Relaxed structures from a DFT study of the reaction Sb (adatom) + Ge (top layer) → Sb (top layer) + Ge (adatom) (an adatom's exchange into the top layer) on clean Si(001)-2×1, with its top layer of Ge

They can include metastable forms and reference structures, such as a clean host or a free molecule. Learned potentials proposed many of the starting structures, and made any amorphous part.

A slab (Ge16H32SbSi96, net moment 1 μB), relaxed in r2SCAN+rVV10 with the first 64 atoms held:
145
Lattice="15.3748 0 0 0 15.3748 0 0 0 22.5" pbc="T T F"
H 1.922 0.789 6
H 5.766 0.789 6
H 9.609 0.789 6
H 13.453 0.789 6
H 1.922 3.055 6
H 5.766 3.055 6
H 9.609 3.055 6
H 13.453 3.055 6
H 1.922 4.633 6
H 5.766 4.633 6
H 9.609 4.633 6
H 13.453 4.633 6
H 1.922 6.899 6
H 5.766 6.899 6
H 9.609 6.899 6
H 13.453 6.899 6
H 1.922 8.476 6
H 5.766 8.476 6
H 9.609 8.476 6
H 13.453 8.476 6
H 1.922 10.742 6
H 5.766 10.742 6
H 9.609 10.742 6
H 13.453 10.742 6
H 1.922 12.32 6
H 5.766 12.32 6
H 9.609 12.32 6
H 13.453 12.32 6
H 1.922 14.586 6
H 5.766 14.586 6
H 9.609 14.586 6
H 13.453 14.586 6
Si 1.922 1.922 6.968
Si 5.766 1.922 6.968
Si 9.609 1.922 6.968
Si 13.453 1.922 6.968
Si 1.922 5.766 6.968
Si 5.766 5.766 6.968
Si 9.609 5.766 6.968
Si 13.453 5.766 6.968
Si 1.922 9.609 6.968
Si 5.766 9.609 6.968
Si 9.609 9.609 6.968
Si 13.453 9.609 6.968
Si 1.922 13.453 6.968
Si 5.766 13.453 6.968
Si 9.609 13.453 6.968
Si 13.453 13.453 6.968
Si 0 1.922 8.327
Si 3.844 1.922 8.327
Si 7.687 1.922 8.327
Si 11.531 1.922 8.327
Si 0 5.766 8.327
Si 3.844 5.766 8.327
Si 7.687 5.766 8.327
Si 11.531 5.766 8.327
Si 0 9.609 8.327
Si 3.844 9.609 8.327
Si 7.687 9.609 8.327
Si 11.531 9.609 8.327
Si 0 13.453 8.327
Si 3.844 13.453 8.327
Si 7.687 13.453 8.327
Si 11.531 13.453 8.327
Si 3.896 0 9.687
Si 7.674 0 9.684
Si 15.36 0.001 9.683
Si 3.869 3.847 9.694
Si 7.644 3.845 9.692
Si 11.539 3.845 9.691
Si 15.328 3.843 9.682
Si 3.878 7.678 9.666
Si 7.677 7.686 9.677
Si 11.58 7.688 9.689
Si 15.361 7.685 9.678
Si 3.843 11.54 9.669
Si 7.656 11.53 9.686
Si 11.549 11.53 9.688
Si 15.324 11.533 9.682
Si 11.572 15.371 9.694
Si 1.944 0.002 10.963
Si 1.903 3.846 10.964
Si 9.585 3.854 10.99
Si 1.941 7.684 10.959
Si 9.625 7.673 10.976
Si 1.898 11.534 10.963
Si 9.599 11.517 10.992
Si 9.618 15.365 10.984
Si 5.796 0.009 11.124
Si 13.478 0.001 11.119
Si 13.433 3.841 11.113
Si 5.758 3.858 11.139
Si 5.771 7.657 11.073
Si 13.485 7.681 11.113
Si 13.436 11.533 11.12
Si 5.734 11.558 11.073
Si 1.925 1.923 12.299
Si 9.613 1.919 12.314
Si 1.926 5.768 12.303
Si 9.591 5.774 12.336
Si 1.935 9.607 12.291
Si 9.731 9.587 12.316
Si 9.627 13.436 12.326
Si 1.921 13.456 12.3
Si 5.696 9.609 12.381
Si 5.774 1.928 12.528
Si 13.454 1.923 12.515
Si 5.79 5.787 12.546
Si 13.457 5.758 12.506
Si 13.484 9.602 12.499
Si 5.75 13.451 12.513
Si 13.455 13.459 12.516
Si 7.709 9.631 13.557
Si 3.772 1.803 13.793
Si 11.463 1.806 13.802
Si 0.076 2.047 13.79
Si 7.766 2.085 13.815
Si 0.074 5.632 13.792
Si 3.778 5.906 13.792
Si 11.471 5.899 13.785
Si 3.79 9.485 13.775
Si 11.528 9.465 13.807
Si 0.094 9.73 13.779
Si 0.075 13.318 13.794
Si 7.744 13.42 13.807
Si 3.766 13.594 13.795
Si 11.462 13.566 13.793
Si 7.785 5.729 13.857
Ge 2.913 3.856 14.603
Ge 10.599 3.859 14.603
Ge 0.946 7.68 14.601
Ge 2.927 11.533 14.593
Ge 0.934 15.371 14.603
Ge 8.685 0.067 14.653
Ge 8.644 7.729 14.932
Ge 11.028 11.513 14.927
Ge 8.55 11.481 14.989
Ge 3.318 0.011 15.41
Ge 11.067 -0.001 15.407
Ge 0.53 3.84 15.403
Ge 8.225 3.881 15.418
Ge 3.342 7.702 15.4
Ge 11.126 7.683 15.422
Ge 0.543 11.518 15.4
Sb 7.109 9.564 16.11

A slab (Ge16H32SbSi96, net moment 1 μB), relaxed in r2SCAN+rVV10 with the first 64 atoms held:
145
Lattice="15.3748 0 0 0 15.3748 0 0 0 22.5" pbc="T T F"
H 1.922 0.789 6
H 5.766 0.789 6
H 9.609 0.789 6
H 13.453 0.789 6
H 1.922 3.055 6
H 5.766 3.055 6
H 9.609 3.055 6
H 13.453 3.055 6
H 1.922 4.633 6
H 5.766 4.633 6
H 9.609 4.633 6
H 13.453 4.633 6
H 1.922 6.899 6
H 5.766 6.899 6
H 9.609 6.899 6
H 13.453 6.899 6
H 1.922 8.476 6
H 5.766 8.476 6
H 9.609 8.476 6
H 13.453 8.476 6
H 1.922 10.742 6
H 5.766 10.742 6
H 9.609 10.742 6
H 13.453 10.742 6
H 1.922 12.32 6
H 5.766 12.32 6
H 9.609 12.32 6
H 13.453 12.32 6
H 1.922 14.586 6
H 5.766 14.586 6
H 9.609 14.586 6
H 13.453 14.586 6
Si 1.922 1.922 6.968
Si 5.766 1.922 6.968
Si 9.609 1.922 6.968
Si 13.453 1.922 6.968
Si 1.922 5.766 6.968
Si 5.766 5.766 6.968
Si 9.609 5.766 6.968
Si 13.453 5.766 6.968
Si 1.922 9.609 6.968
Si 5.766 9.609 6.968
Si 9.609 9.609 6.968
Si 13.453 9.609 6.968
Si 1.922 13.453 6.968
Si 5.766 13.453 6.968
Si 9.609 13.453 6.968
Si 13.453 13.453 6.968
Si 0 1.922 8.327
Si 3.844 1.922 8.327
Si 7.687 1.922 8.327
Si 11.531 1.922 8.327
Si 0 5.766 8.327
Si 3.844 5.766 8.327
Si 7.687 5.766 8.327
Si 11.531 5.766 8.327
Si 0 9.609 8.327
Si 3.844 9.609 8.327
Si 7.687 9.609 8.327
Si 11.531 9.609 8.327
Si 0 13.453 8.327
Si 3.844 13.453 8.327
Si 7.687 13.453 8.327
Si 11.531 13.453 8.327
Si 3.878 0.003 9.685
Si 7.657 0.004 9.689
Si 11.581 -0.001 9.679
Si 15.368 0.002 9.688
Si 3.853 3.845 9.687
Si 7.648 3.837 9.678
Si 11.536 3.838 9.68
Si 15.319 3.842 9.685
Si 3.884 7.685 9.678
Si 7.693 7.7 9.673
Si 11.58 7.692 9.683
Si 15.36 7.688 9.68
Si 3.863 11.527 9.688
Si 7.646 11.529 9.69
Si 11.549 11.531 9.683
Si 15.336 11.525 9.694
Si 1.944 0.012 10.99
Si 9.626 0.016 10.952
Si 1.891 3.821 10.972
Si 9.587 3.856 10.974
Si 1.937 7.662 10.969
Si 9.638 7.691 10.977
Si 1.914 11.514 10.987
Si 9.598 11.518 10.974
Si 5.762 0.035 11.124
Si 13.477 0.002 11.11
Si 5.754 3.833 11.098
Si 13.415 3.83 11.108
Si 5.798 7.702 11.071
Si 13.475 7.675 11.109
Si 5.748 11.532 11.126
Si 13.432 11.527 11.12
Si 1.945 1.929 12.342
Si 9.602 1.923 12.308
Si 1.857 5.743 12.305
Si 9.575 5.777 12.306
Si 1.948 9.57 12.322
Si 9.62 9.617 12.339
Si 1.923 13.446 12.31
Si 9.631 13.458 12.275
Si 5.826 5.783 12.425
Si 13.447 1.913 12.514
Si 13.398 5.75 12.494
Si 5.775 9.595 12.509
Si 13.457 9.594 12.505
Si 5.726 13.476 12.493
Si 13.473 13.458 12.506
Si 5.719 1.947 12.553
Si 3.805 5.831 13.592
Si 7.739 13.464 13.72
Si 11.452 1.8 13.8
Si 0.065 2.044 13.789
Si 7.734 2.082 13.792
Si 15.372 5.562 13.78
Si 7.768 5.704 13.777
Si 11.415 5.885 13.784
Si 11.487 9.397 13.816
Si 3.806 9.503 13.826
Si 7.763 9.544 13.775
Si 0.078 9.718 13.785
Si 0.082 13.322 13.802
Si 3.763 13.62 13.814
Si 11.477 13.614 13.767
Si 3.729 1.926 13.874
Ge 10.772 11.508 14.546
Ge 0.943 0.006 14.611
Ge 8.649 0.079 14.624
Ge 10.541 3.841 14.596
Ge 0.798 7.618 14.592
Ge 2.913 11.564 14.632
Ge 8.353 11.531 14.956
Ge 2.994 3.919 15.071
Ge 3.213 7.609 15.239
Ge 3.315 0.047 15.415
Ge 11.034 0.003 15.42
Ge 0.465 3.826 15.415
Ge 8.15 3.882 15.366
Sb 8.183 7.639 15.444
Ge 11.01 7.638 15.439
Ge 0.524 11.513 15.406
Ge 4.616 5.565 15.936
